Relaxed structures from a DFT study of AlMe2(OiPr) adsorbed on hydroxylated monoclinic HfO2(-111), with 2.3 terminal OH and 2.3 bridging OH per nm²

They can include metastable forms and reference structures, such as a clean host or a free molecule. Learned potentials proposed many of the starting structures, and made any amorphous part.

A slab (AlC5H25Hf36O79), relaxed in r2SCAN+rVV10 with the first 45 atoms held:
146
Lattice="11.8704 0 0 -4.9449 11.0328 0 0 0 35" pbc="T T F"
H 5.751 0.775 5.004
H 0.148 4.439 5
H 6.411 8.122 5.001
O 6.536 0.742 5.556
O 0.933 4.409 5.553
O 7.196 8.091 5.554
H 7.313 2.317 5.789
H 1.708 5.995 5.787
H -3.897 9.674 5.787
O 7.827 3.063 6.194
O 2.221 6.74 6.193
O -3.384 10.418 6.194
O 10.59 0.437 6.717
O 4.985 4.115 6.717
O -0.62 7.793 6.717
O 4.18 0.523 6.891
O -1.425 4.201 6.891
O 4.84 7.878 6.891
O 1.743 1.992 7.309
Hf 9.5 2.307 7.263
O 8.008 5.67 7.308
Hf 3.895 5.984 7.263
O 2.403 9.348 7.307
Hf -1.71 9.662 7.263
Hf 6.26 0.164 7.485
O 8.253 0.694 7.528
Hf 3.756 2.563 7.468
Hf 0.655 3.841 7.484
O 2.648 4.372 7.528
Hf -1.849 6.241 7.467
Hf 6.92 7.519 7.484
O -2.957 8.05 7.527
Hf 4.416 9.918 7.467
Hf 0.508 0.409 7.787
Hf 6.774 4.087 7.787
Hf 1.168 7.764 7.787
O 5.817 2.115 8.188
O 0.213 5.793 8.187
O 6.478 9.47 8.187
O -0.555 2.245 8.378
O 5.71 5.923 8.378
O 0.104 9.6 8.378
O 8.502 3.201 8.729
O 2.897 6.879 8.728
O -2.708 10.556 8.728
O 3.698 2.766 9.43
O -1.907 6.448 9.438
O 4.368 10.125 9.435
O 6.612 0.145 9.794
O 1.006 3.83 9.782
O 7.283 7.513 9.798
O 0.209 0.294 9.943
O 6.468 3.976 9.935
O 0.86 7.659 9.947
Hf 5.494 1.976 10.291
Hf -0.115 5.658 10.302
Hf 6.152 9.332 10.289
Hf -0.266 2.279 10.542
Hf 5.997 5.957 10.54
O 4.222 0.414 10.602
O -1.383 4.086 10.608
O 4.886 7.77 10.598
Hf 0.384 9.638 10.599
O 9.631 1.669 10.681
Hf 8.513 3.482 10.749
O 4.025 5.364 10.677
Hf 2.902 7.178 10.749
O -1.596 9.035 10.7
Hf -2.684 10.864 10.749
Hf 8.357 0.114 10.985
Hf 2.756 3.806 10.972
Hf -2.837 7.454 10.997
O 1.77 1.804 11.344
O 8.032 5.456 11.347
O 2.436 9.156 11.346
O 7.23 1.946 11.502
O 1.629 5.637 11.495
O -3.973 9.313 11.538
O 4.552 3.004 11.835
O -1.071 6.654 11.87
O 5.217 10.323 11.859
O -0.278 2.547 12.571
O 5.999 6.252 12.573
O 0.372 9.899 12.622
O 8.804 3.497 12.91
O 3.215 7.199 12.908
O -2.381 10.924 12.937
O 2.426 3.691 13.055
O -3.216 7.309 13.098
O 3.1 11.027 13.077
Hf 1.477 1.706 13.5
Hf 7.744 5.334 13.485
Hf 2.114 9.044 13.489
Hf -3.584 9.313 13.694
O 5.59 1.404 13.808
Hf 7.583 1.918 13.811
Hf 4.496 3.237 13.791
O -0.004 5.057 13.773
Hf 1.985 5.61 13.803
Hf 5.159 10.572 13.813
Hf -1.115 6.867 13.854
O 6.304 8.761 13.906
O 0.255 0.103 13.982
Hf -1.259 3.455 14.042
O 6.509 3.775 13.982
Hf 4.999 7.149 14.033
O 0.907 7.442 13.971
Hf -0.626 10.858 14.213
O -1.589 8.883 14.283
O 9.676 1.557 14.419
O 4.072 5.268 14.414
O 3.25 1.758 14.54
O -2.365 5.291 14.559
O 3.934 9.016 14.552
O 0.422 2.708 15.105
O 6.679 6.331 15.119
O 1.194 10.059 15.076
H 0.938 3.464 15.498
H 1.704 10.79 15.504
H 7.241 6.984 15.559
O 1.731 4.991 15.726
O 7.353 1.375 15.763
O -3.63 8.973 15.824
H -0.075 7.588 16.207
H 8.171 1.353 16.268
H 2.528 4.947 16.26
H 7.448 9.242 16.298
O -1.284 10.609 16.258
H -1.564 6.592 16.381
H 4.959 1.159 16.473
C -1 7.45 16.782
Al -2.104 9.087 16.877
H 2.626 1.891 17.006
C 4.31 0.554 17.123
H 0.948 10.207 17.624
C 3.282 1.464 17.765
H -0.672 7.092 17.763
C 0.262 10.889 18.128
H 3.789 2.277 18.291
H 2.679 0.916 18.489
C -3.003 9.362 18.618
H -3.75 10.165 18.612
H 5.794 0.599 18.672
H -3.546 8.439 18.864
H -0.328 10.326 18.854
H -2.353 9.554 19.476

A slab (AlC5H25Hf36O79), relaxed in r2SCAN+rVV10 with the first 45 atoms held:
146
Lattice="11.8704 0 0 -4.9449 11.0328 0 0 0 35" pbc="T T F"
H 5.751 0.775 5.004
H 0.148 4.439 5
H 6.411 8.122 5.001
O 6.536 0.742 5.556
O 0.933 4.409 5.553
O 7.196 8.091 5.554
H 7.313 2.317 5.789
H 1.708 5.995 5.787
H -3.897 9.674 5.787
O 7.827 3.063 6.194
O 2.221 6.74 6.193
O -3.384 10.418 6.194
O 10.59 0.437 6.717
O 4.985 4.115 6.717
O -0.62 7.793 6.717
O 4.18 0.523 6.891
O -1.425 4.201 6.891
O 4.84 7.878 6.891
O 1.743 1.992 7.309
Hf 9.5 2.307 7.263
O 8.008 5.67 7.308
Hf 3.895 5.984 7.263
O 2.403 9.348 7.307
Hf -1.71 9.662 7.263
Hf 6.26 0.164 7.485
O 8.253 0.694 7.528
Hf 3.756 2.563 7.468
Hf 0.655 3.841 7.484
O 2.648 4.372 7.528
Hf -1.849 6.241 7.467
Hf 6.92 7.519 7.484
O -2.957 8.05 7.527
Hf 4.416 9.918 7.467
Hf 0.508 0.409 7.787
Hf 6.774 4.087 7.787
Hf 1.168 7.764 7.787
O 5.817 2.115 8.188
O 0.213 5.793 8.187
O 6.478 9.47 8.187
O -0.555 2.245 8.378
O 5.71 5.923 8.378
O 0.104 9.6 8.378
O 8.502 3.201 8.729
O 2.897 6.879 8.728
O -2.708 10.556 8.728
O 3.699 2.762 9.43
O -1.908 6.449 9.438
O 4.364 10.119 9.434
O 6.608 0.143 9.793
O 1.006 3.828 9.787
O 7.286 7.513 9.803
O 0.209 0.291 9.942
O 6.47 3.978 9.936
O 0.861 7.662 9.948
Hf 5.495 1.975 10.289
Hf -0.124 5.665 10.316
Hf 6.153 9.33 10.288
Hf -0.267 2.277 10.536
Hf 6 5.961 10.539
O 4.223 0.414 10.611
O -1.385 4.084 10.606
O 4.884 7.772 10.599
Hf 0.383 9.637 10.608
O 9.627 1.67 10.672
Hf 8.512 3.483 10.748
O 4.025 5.365 10.675
Hf 2.901 7.183 10.746
O -1.595 9.035 10.701
Hf -2.682 10.858 10.748
Hf 8.356 0.115 10.98
Hf 2.758 3.805 10.965
Hf -2.819 7.444 11.013
O 1.776 1.794 11.343
O 8.035 5.461 11.354
O 2.424 9.16 11.354
O 7.226 1.943 11.5
O 1.634 5.639 11.494
O -3.974 9.311 11.544
O 4.558 3.003 11.835
O -1.069 6.648 11.88
O 5.214 10.335 11.852
O -0.275 2.537 12.561
O 5.999 6.25 12.568
O 0.347 9.894 12.642
O 8.801 3.49 12.9
O 3.215 7.203 12.902
O -2.38 10.904 12.949
O 2.425 3.687 13.043
O -3.183 7.323 13.125
O 3.095 11.029 13.074
Hf 1.472 1.702 13.489
Hf 7.742 5.335 13.487
Hf 2.099 9.044 13.498
Hf -3.626 9.321 13.689
O 5.595 1.419 13.838
Hf 7.594 1.922 13.809
Hf 4.498 3.251 13.787
O -0.003 5.05 13.761
Hf 1.987 5.611 13.775
O 6.281 8.764 13.843
Hf 5.141 10.572 13.806
Hf -1.116 6.843 13.935
O 0.248 0.099 13.998
Hf -1.262 3.45 14.03
O 6.513 3.779 13.982
Hf 4.995 7.151 14.024
O 0.91 7.437 13.964
Hf -0.622 10.908 14.229
O 9.69 1.556 14.4
O 4.07 5.269 14.4
O -1.608 8.904 14.43
O 3.246 1.766 14.527
O 9.498 5.258 14.56
O 3.928 9.018 14.556
O 0.42 2.71 15.087
O 6.675 6.345 15.105
O 1.185 10.062 15.086
H 0.94 3.469 15.473
H 7.248 7.014 15.514
H 1.703 10.77 15.535
O 1.742 4.961 15.697
O 7.425 1.362 15.753
O -3.665 8.774 15.768
H -0.175 6.263 15.946
H 8.264 1.339 16.22
H 2.535 4.924 16.237
O -1.315 10.559 16.237
Al -1.887 8.774 16.374
H 7.534 9.012 16.412
C -0.813 6.996 16.465
H 4.607 2.127 16.611
H 2.093 1.789 16.723
H -1.413 6.387 17.144
H -0.047 7.486 17.086
H 5.691 0.92 17.302
H 1.424 0.324 17.446
C 3.586 0.39 17.409
C 4.718 1.394 17.413
C 2.229 1.057 17.516
C -2.392 8.651 18.31
H -1.221 10.759 18.264
H 4.709 1.94 18.359
H 2.14 1.565 18.479
H -2.946 7.714 18.454
H -3.04 9.449 18.689
H -1.544 8.593 19.001

A slab (AlC5H25Hf36O79), relaxed in r2SCAN+rVV10 with the first 45 atoms held:
146
Lattice="11.8704 0 0 -4.9449 11.0328 0 0 0 35" pbc="T T F"
H 5.751 0.775 5.004
H 0.148 4.439 5
H 6.411 8.122 5.001
O 6.536 0.742 5.556
O 0.933 4.409 5.553
O 7.196 8.091 5.554
H 7.313 2.317 5.789
H 1.708 5.995 5.787
H -3.897 9.674 5.787
O 7.827 3.063 6.194
O 2.221 6.74 6.193
O -3.384 10.418 6.194
O 10.59 0.437 6.717
O 4.985 4.115 6.717
O -0.62 7.793 6.717
O 4.18 0.523 6.891
O -1.425 4.201 6.891
O 4.84 7.878 6.891
O 1.743 1.992 7.309
Hf 9.5 2.307 7.263
O 8.008 5.67 7.308
Hf 3.895 5.984 7.263
O 2.403 9.348 7.307
Hf -1.71 9.662 7.263
Hf 6.26 0.164 7.485
O 8.253 0.694 7.528
Hf 3.756 2.563 7.468
Hf 0.655 3.841 7.484
O 2.648 4.372 7.528
Hf -1.849 6.241 7.467
Hf 6.92 7.519 7.484
O -2.957 8.05 7.527
Hf 4.416 9.918 7.467
Hf 0.508 0.409 7.787
Hf 6.774 4.087 7.787
Hf 1.168 7.764 7.787
O 5.817 2.115 8.188
O 0.213 5.793 8.187
O 6.478 9.47 8.187
O -0.555 2.245 8.378
O 5.71 5.923 8.378
O 0.104 9.6 8.378
O 8.502 3.201 8.729
O 2.897 6.879 8.728
O -2.708 10.556 8.728
O 3.701 2.765 9.43
O -1.909 6.45 9.438
O 4.365 10.121 9.435
O 6.61 0.144 9.794
O 1.006 3.828 9.786
O 7.285 7.511 9.8
O 0.208 0.29 9.944
O 6.472 3.979 9.935
O 0.862 7.663 9.948
Hf 5.496 1.974 10.289
Hf -0.127 5.667 10.318
Hf 6.154 9.329 10.289
Hf -0.266 2.278 10.535
Hf 6.001 5.962 10.537
O 4.222 0.416 10.608
O -1.387 4.083 10.606
O 4.884 7.772 10.602
Hf 0.384 9.639 10.607
O 9.626 1.67 10.676
Hf 8.511 3.481 10.746
O 4.026 5.367 10.677
Hf 2.899 7.183 10.744
O -1.592 9.036 10.701
Hf -2.683 10.856 10.752
Hf 8.356 0.115 10.985
Hf 2.757 3.807 10.964
Hf -2.817 7.447 11.013
O 1.776 1.796 11.341
O 8.037 5.46 11.353
O 2.426 9.159 11.356
O 7.225 1.945 11.504
O 1.633 5.638 11.493
O -3.972 9.304 11.54
O 4.565 3.01 11.837
O -1.071 6.649 11.88
O 5.211 10.329 11.856
O -0.277 2.541 12.557
O 6.012 6.257 12.569
O 0.355 9.909 12.637
O 8.786 3.499 12.902
O 3.211 7.195 12.902
O -2.382 10.905 12.946
O 2.429 3.689 13.042
O 8.04 0 13.078
O -3.185 7.314 13.127
Hf 1.468 1.698 13.484
Hf 7.755 5.345 13.478
Hf 2.093 9.049 13.499
Hf -3.625 9.311 13.705
O 5.596 1.428 13.842
Hf 7.592 1.923 13.818
Hf 4.497 3.246 13.788
O -0.006 5.05 13.756
Hf 1.98 5.608 13.777
O 6.284 8.743 13.844
Hf 5.145 10.569 13.81
Hf -1.119 6.849 13.945
O 0.242 0.097 13.974
Hf -1.263 3.45 14.029
O 6.518 3.792 14.04
Hf 4.978 7.16 14.006
O 0.911 7.438 13.96
Hf -0.63 10.906 14.228
O 9.686 1.559 14.398
O 4.067 5.268 14.421
O -1.578 8.915 14.404
O 3.241 1.767 14.522
O 9.496 5.25 14.565
O 3.923 9.019 14.551
O 0.415 2.708 15.083
O 1.181 10.065 15.088
O 6.61 6.329 15.153
H 0.937 3.464 15.471
H 1.698 10.769 15.541
O 1.731 4.952 15.697
H 6.35 5.587 15.712
O -3.644 8.765 15.734
O 7.422 1.371 15.766
H -0.161 6.236 15.929
H 7.52 8.229 16.103
H 8.262 1.332 16.231
H 2.523 4.913 16.24
O -1.349 10.551 16.224
C -0.8 6.98 16.431
Al -1.907 8.756 16.369
H 4.366 2.226 16.641
H 1.932 1.661 16.726
H -0.035 7.494 17.033
H -1.391 6.383 17.128
H 5.588 1.059 17.171
C 3.53 0.379 17.398
C 4.596 1.456 17.382
H 1.381 0.168 17.496
C 2.135 0.956 17.531
H -1.215 10.755 18.247
C -2.342 8.595 18.314
H 4.625 1.939 18.36
H 2.038 1.481 18.484
H -2.893 7.656 18.454
H -2.982 9.384 18.719
H -1.473 8.52 18.977

A slab (AlC5H25Hf36O79), relaxed in r2SCAN+rVV10 with the first 45 atoms held:
146
Lattice="11.8704 0 0 -4.9449 11.0328 0 0 0 35" pbc="T T F"
H 5.751 0.775 5.004
H 0.148 4.439 5
H 6.411 8.122 5.001
O 6.536 0.742 5.556
O 0.933 4.409 5.553
O 7.196 8.091 5.554
H 7.313 2.317 5.789
H 1.708 5.995 5.787
H -3.897 9.674 5.787
O 7.827 3.063 6.194
O 2.221 6.74 6.193
O -3.384 10.418 6.194
O 10.59 0.437 6.717
O 4.985 4.115 6.717
O -0.62 7.793 6.717
O 4.18 0.523 6.891
O -1.425 4.201 6.891
O 4.84 7.878 6.891
O 1.743 1.992 7.309
Hf 9.5 2.307 7.263
O 8.008 5.67 7.308
Hf 3.895 5.984 7.263
O 2.403 9.348 7.307
Hf -1.71 9.662 7.263
Hf 6.26 0.164 7.485
O 8.253 0.694 7.528
Hf 3.756 2.563 7.468
Hf 0.655 3.841 7.484
O 2.648 4.372 7.528
Hf -1.849 6.241 7.467
Hf 6.92 7.519 7.484
O -2.957 8.05 7.527
Hf 4.416 9.918 7.467
Hf 0.508 0.409 7.787
Hf 6.774 4.087 7.787
Hf 1.168 7.764 7.787
O 5.817 2.115 8.188
O 0.213 5.793 8.187
O 6.478 9.47 8.187
O -0.555 2.245 8.378
O 5.71 5.923 8.378
O 0.104 9.6 8.378
O 8.502 3.201 8.729
O 2.897 6.879 8.728
O -2.708 10.556 8.728
O 3.699 2.768 9.43
O -1.906 6.452 9.438
O 4.369 10.127 9.435
O 6.613 0.146 9.794
O 1.005 3.832 9.782
O 7.284 7.511 9.796
O 0.208 0.294 9.945
O 6.469 3.977 9.934
O 0.86 7.66 9.948
Hf 5.494 1.975 10.29
Hf -0.117 5.66 10.304
Hf 6.154 9.331 10.289
Hf -0.266 2.28 10.541
Hf 5.998 5.959 10.536
O 4.221 0.415 10.6
O -1.385 4.087 10.605
O 4.884 7.77 10.593
Hf 0.385 9.639 10.598
O 9.631 1.669 10.686
Hf 8.512 3.482 10.748
O 4.026 5.365 10.679
Hf 2.901 7.178 10.747
O -1.593 9.035 10.701
Hf -2.685 10.862 10.753
Hf 8.357 0.113 10.986
Hf 2.755 3.807 10.971
Hf -2.836 7.457 11
O 1.771 1.806 11.341
O 8.034 5.458 11.346
O 2.439 9.154 11.346
O 7.228 1.947 11.503
O 1.628 5.636 11.494
O -3.972 9.308 11.537
O 4.558 3.008 11.835
O -1.075 6.652 11.874
O 5.213 10.313 11.861
O -0.276 2.557 12.566
O 6.011 6.268 12.565
O 0.382 9.912 12.618
O 8.79 3.504 12.91
O 3.215 7.191 12.909
O -2.381 10.928 12.938
O 2.431 3.693 13.054
O -3.218 7.304 13.108
O 3.101 11.03 13.078
Hf 1.475 1.705 13.495
Hf 7.753 5.346 13.479
Hf 2.113 9.047 13.489
Hf -3.583 9.308 13.712
O 5.591 1.409 13.808
Hf 7.584 1.919 13.813
Hf 4.495 3.231 13.79
O -0.003 5.058 13.774
Hf 1.981 5.608 13.808
Hf 5.161 10.571 13.813
O 0.246 0.107 13.949
Hf -1.116 6.869 13.863
O 6.31 8.748 13.917
Hf -1.26 3.455 14.04
O 6.513 3.782 14.032
Hf 4.993 7.157 14.018
O 0.91 7.442 13.968
Hf -0.629 10.857 14.212
O -1.568 8.89 14.254
O 9.675 1.559 14.414
O 4.07 5.264 14.433
O 3.248 1.759 14.54
O 3.932 9.019 14.549
O -2.363 5.28 14.559
O 0.417 2.705 15.102
O 6.616 6.298 15.14
O 1.195 10.062 15.075
H 0.931 3.459 15.499
H 1.704 10.79 15.506
O 1.72 4.988 15.73
H 6.349 5.555 15.693
O 7.358 1.385 15.77
O -3.593 9.033 15.81
H -0.079 7.61 16.181
H 7.432 8.902 16.246
H 8.18 1.347 16.265
H 2.514 4.941 16.268
H -1.579 6.619 16.346
O -1.278 10.607 16.261
H 4.955 1.165 16.472
C -0.999 7.461 16.76
Al -2.11 9.094 16.896
H 2.621 1.89 16.997
C 4.309 0.558 17.122
H 0.949 10.218 17.633
H -0.663 7.072 17.727
C 3.272 1.462 17.759
C 0.263 10.901 18.132
H 3.771 2.273 18.296
H 2.664 0.906 18.474
H 5.792 0.615 18.672
C -2.981 9.329 18.653
H -3.719 10.139 18.675
H -3.532 8.405 18.876
H -0.328 10.341 18.859
H -2.318 9.485 19.508

A slab (H12Hf36O78), relaxed in r2SCAN+rVV10 with the first 45 atoms held:
126
Lattice="11.8704 0 0 -4.9449 11.0328 0 0 0 28" pbc="T T F"
H 5.751 0.775 5.004
H 0.148 4.439 5
H 6.411 8.122 5.001
O 6.536 0.742 5.556
O 0.933 4.409 5.553
O 7.196 8.091 5.554
H 7.313 2.317 5.789
H 1.708 5.995 5.787
H -3.897 9.674 5.787
O 7.827 3.063 6.194
O 2.221 6.74 6.193
O -3.384 10.418 6.194
O 10.59 0.437 6.717
O 4.985 4.115 6.717
O -0.62 7.793 6.717
O 4.18 0.523 6.891
O -1.425 4.201 6.891
O 4.84 7.878 6.891
O 1.743 1.992 7.309
Hf 9.5 2.307 7.263
O 8.008 5.67 7.308
Hf 3.895 5.984 7.263
O 2.403 9.348 7.307
Hf -1.71 9.662 7.263
Hf 6.26 0.164 7.485
O 8.253 0.694 7.528
Hf 3.756 2.563 7.468
Hf 0.655 3.841 7.484
O 2.648 4.372 7.528
Hf -1.849 6.241 7.467
Hf 6.92 7.519 7.484
O -2.957 8.05 7.527
Hf 4.416 9.918 7.467
Hf 0.508 0.409 7.787
Hf 6.774 4.087 7.787
Hf 1.168 7.764 7.787
O 5.817 2.115 8.188
O 0.213 5.793 8.187
O 6.478 9.47 8.187
O -0.555 2.245 8.378
O 5.71 5.923 8.378
O 0.104 9.6 8.378
O 8.502 3.201 8.729
O 2.897 6.879 8.728
O -2.708 10.556 8.728
O 3.699 2.769 9.435
O -1.907 6.449 9.436
O 4.359 10.119 9.433
O 6.612 0.147 9.785
O 1.008 3.827 9.788
O 7.276 7.502 9.789
O 0.206 0.299 9.939
O 6.472 3.978 9.938
O 0.865 7.654 9.939
Hf 5.49 1.977 10.297
Hf -0.116 5.656 10.298
Hf 6.154 9.33 10.295
Hf -0.266 2.277 10.547
Hf 5.999 5.953 10.547
Hf 0.392 9.632 10.548
O 4.223 0.414 10.615
O -1.38 4.09 10.617
O 4.888 7.767 10.619
O 9.627 1.679 10.677
O 4.022 5.359 10.678
O -1.584 9.037 10.685
Hf 8.513 3.492 10.751
Hf 2.907 7.172 10.752
Hf -2.7 10.851 10.754
Hf 8.359 0.117 10.982
Hf 2.756 3.797 10.988
Hf -2.851 7.475 10.997
O 1.771 1.796 11.356
O 8.039 5.469 11.358
O 2.433 9.147 11.355
O 7.237 1.95 11.501
O 1.632 5.63 11.504
O -3.974 9.307 11.507
O 4.552 3.008 11.848
O 5.211 10.357 11.842
O -1.062 6.679 11.852
O -0.277 2.536 12.578
O 5.992 6.211 12.581
O 0.396 9.909 12.574
O 8.805 3.519 12.92
O 3.206 7.203 12.923
O -2.41 10.891 12.928
O 2.429 3.66 13.085
O -3.196 7.33 13.102
O 3.088 11.014 13.08
Hf 1.473 1.684 13.516
Hf 7.746 5.349 13.506
Hf 2.131 9.037 13.513
O 5.597 1.392 13.74
O -0.003 5.063 13.745
Hf 7.591 1.924 13.806
Hf 4.497 3.211 13.812
Hf 1.988 5.604 13.81
Hf -1.11 6.886 13.817
O 6.257 8.749 13.766
Hf -3.602 9.289 13.823
Hf 5.154 10.569 13.8
O 0.237 0.098 14
Hf -1.255 3.465 14.041
O 6.51 3.772 14.007
Hf 5.007 7.145 14.03
O 0.909 7.447 13.998
Hf -0.597 10.82 14.041
O -1.524 8.904 14.334
O 9.664 1.565 14.407
O 4.066 5.249 14.411
O 3.268 1.668 14.576
O -2.341 5.329 14.574
O 3.924 9.023 14.577
O 0.419 2.709 15.105
O 6.697 6.389 15.112
O 1.08 10.066 15.099
H 0.934 3.458 15.508
H 7.246 7.087 15.523
H 1.594 10.815 15.505
O 7.305 1.33 15.73
O 1.705 5.01 15.734
O -3.768 8.899 15.79
H 8.089 1.295 16.283
H 2.489 4.971 16.288
H 7.367 9.205 16.324

The free adsorbate (AlC5H13O), relaxed in r2SCAN+rVV10:
20
AlC5H13O
Al 0.047 -1.462 -0.073
C -0.721 -1.811 1.684
H -0.854 -2.877 1.883
H -1.698 -1.333 1.799
H -0.091 -1.409 2.484
C 0.587 -2.821 -1.348
H -0.256 -3.453 -1.642
H 1.335 -3.496 -0.922
H 1.01 -2.388 -2.256
C -1.115 2.1 -0.631
C -0.009 1.372 0.114
C 1.263 2.2 0.186
O 0.272 0.152 -0.548
H -1.355 3.049 -0.147
H -2.02 1.492 -0.666
H -0.798 2.301 -1.656
H -0.354 1.168 1.141
H 2.043 1.659 0.724
H 1.625 2.408 -0.822
H 1.085 3.148 0.697
